Relaxed structures from a DFT study of these cases:
- LaScO3 (Pnma)
- perovskite LaScO3; stress-free
- ilmenite-type LaScO3; stress-free
- 4H hexagonal LaScO3; stress-free

They can include metastable forms, forms that only their symmetry keeps from distorting, and reference structures, such as a clean host or a free molecule. Many lattices were held, and may come from another functional. Learned potentials proposed many of the starting structures, and made any amorphous part.

A crystal, started in the ilmenite structure (LaScO3), relaxed in PBEsol with the lattice free:
{"group": "R-3", "cell": {"a": 5.661, "c": 15.19}, "sites": [["La", "6c", 0, 0, 0.3706], ["O", "18f", 0.0222, 0.6243, 0.422], ["Sc", "6c", 0, 0, 0.152]]}

A crystal, started in the ilmenite structure (LaScO3), loosely relaxed in r2SCAN+rVV10 with the lattice free:
{"group": "R-3", "cell": {"a": 5.678, "c": 15.273}, "sites": [["La", "6c", 0, 0, 0.3711], ["O", "18f", 0.0214, 0.6237, 0.4224], ["Sc", "6c", 0, 0, 0.1522]]}

A crystal, started in the ilmenite structure (LaScO3), loosely relaxed in LDA with the lattice free:
{"group": "R-3", "cell": {"a": 5.614, "c": 15.028}, "sites": [["La", "6c", 0, 0, 0.371], ["O", "18f", 0.0224, 0.6221, 0.4218], ["Sc", "6c", 0, 0, 0.1519]]}

A crystal, started in the hexagonal perovskite structure (LaScO3), relaxed in PBEsol with the lattice free:
{"group": "P31c", "cell": {"a": 5.725, "c": 9.907}, "sites": [["La", "2a", 0, 0, 0.0739], ["La", "2b", "1/3", "2/3", 0.7828], ["O", "6c", 0.0113, 0.4001, 0.9834], ["O", "6c", 0.0807, 0.7211, 0.2346], ["Sc", "2b", "1/3", "2/3", 0.1039], ["Sc", "2b", "1/3", "2/3", 0.389]]}

A crystal, started in the hexagonal perovskite structure (LaScO3), loosely relaxed in r2SCAN+rVV10 with the lattice free:
{"group": "P31c", "cell": {"a": 5.748, "c": 9.878}, "sites": [["La", "2a", 0, 0, 0.0692], ["La", "2b", "1/3", "2/3", 0.7783], ["O", "6c", 0.0094, 0.4028, 0.9854], ["O", "6c", 0.0824, 0.7242, 0.2357], ["Sc", "2b", "1/3", "2/3", 0.104], ["Sc", "2b", "1/3", "2/3", 0.3887]]}

A crystal, started in the hexagonal perovskite structure (LaScO3), loosely relaxed in LDA with the lattice free:
{"group": "P31c", "cell": {"a": 5.68, "c": 9.774}, "sites": [["La", "2a", 0, 0, 0.0712], ["La", "2b", "1/3", "2/3", 0.7809], ["O", "6c", 0.0111, 0.4023, 0.984], ["O", "6c", 0.0824, 0.7243, 0.2355], ["Sc", "2b", "1/3", "2/3", 0.1042], ["Sc", "2b", "1/3", "2/3", 0.3888]]}
